Relaxed surfaces of RuIrTe4 (P21/c)

Miller indices refer to the conventional cell with roughly a = 6.4 Å, b = 6.4 Å, c = 6.4 Å, beta = 90.1°. A slab's termination, or an adsorbate's site, needn't be the most stable one. Unless it was free, the lattice is the bulk crystal's, which may come from another functional.

A (010) slab (4 Ir, 4 Ru and 16 Te atoms), relaxed in RPBE:
24
Lattice="6.5321 0 0 0.0197 6.5361 0 0 0 25.9495" pbc="T T F"
Te 0.953 4.152 7.221
Te 4.244 5.586 7.229
Ir 3.282 3.326 8.235
Ru 6.53 6.452 8.231
Te 2.452 0.827 8.772
Te 5.735 2.418 8.82
Te 2.373 4.122 10.539
Te 5.687 5.696 10.511
Ir 3.213 0.013 11.332
Ru 6.5 3.298 11.345
Te 0.785 0.87 12.183
Te 4.089 2.458 12.177
Te 0.795 4.138 13.766
Te 4.098 5.726 13.773
Ru 6.49 0.03 14.605
Ir 3.223 3.281 14.618
Te 2.363 0.854 15.41
Te 5.677 2.428 15.439
Te 5.745 5.686 17.129
Te 2.462 4.095 17.178
Ir 3.272 0.058 17.714
Ru 6.52 3.184 17.719
Te 0.943 0.884 18.729
Te 4.234 2.318 18.721

A (010) slab with CO added as an adsorbate (1 C, 4 Ir, 1 O, 4 Ru and 16 Te atoms), relaxed in RPBE with the first 16 atoms held:
26
Lattice="6.5321 0 0 0.0197 6.5361 0 0 0 25.9495" pbc="T T F"
Te 0.953 4.152 5.971
Te 4.244 5.586 5.979
Ir 3.282 3.326 6.985
Ru 6.53 6.452 6.981
Te 2.452 0.827 7.522
Te 5.735 2.418 7.57
Te 2.373 4.122 9.289
Te 5.687 5.696 9.261
Ir 3.213 0.013 10.082
Ru 6.5 3.298 10.095
Te 0.785 0.87 10.933
Te 4.089 2.458 10.927
Te 0.795 4.138 12.516
Te 4.098 5.726 12.523
Ru 6.49 0.03 13.355
Ir 3.223 3.281 13.368
Te 2.352 0.857 14.148
Te 5.671 2.431 14.186
Te 2.5 4.111 15.912
Te 5.73 5.753 15.867
Ir 3.264 0.085 16.462
Ru 0.011 3.257 16.682
Te 0.934 0.821 17.512
Te 4.155 2.317 17.565
C 0.33 3.843 18.426
O 0.497 4.186 19.527

A (010) slab with CO added as an adsorbate (1 C, 4 Ir, 1 O, 4 Ru and 16 Te atoms), relaxed in RPBE with the first 16 atoms held:
26
Lattice="6.5321 0 0 0.0197 6.5361 0 0 0 25.9495" pbc="T T F"
Te 0.953 4.152 5.971
Te 4.244 5.586 5.979
Ir 3.282 3.326 6.985
Ru 6.53 6.452 6.981
Te 2.452 0.827 7.522
Te 5.735 2.418 7.57
Te 2.373 4.122 9.289
Te 5.687 5.696 9.261
Ir 3.213 0.013 10.082
Ru 6.5 3.298 10.095
Te 0.785 0.87 10.933
Te 4.089 2.458 10.927
Te 0.795 4.138 12.516
Te 4.098 5.726 12.523
Ru 6.49 0.03 13.355
Ir 3.223 3.281 13.368
Te 2.356 0.862 14.203
Te 5.658 2.431 14.169
Te 2.396 4.069 15.848
Te 5.781 5.699 15.846
Ru 6.491 3.217 16.446
Ir 3.249 0.021 16.677
Te 4.221 2.475 17.506
Te 0.849 1.024 17.605
C 3.611 5.974 18.416
O 3.798 5.641 19.511
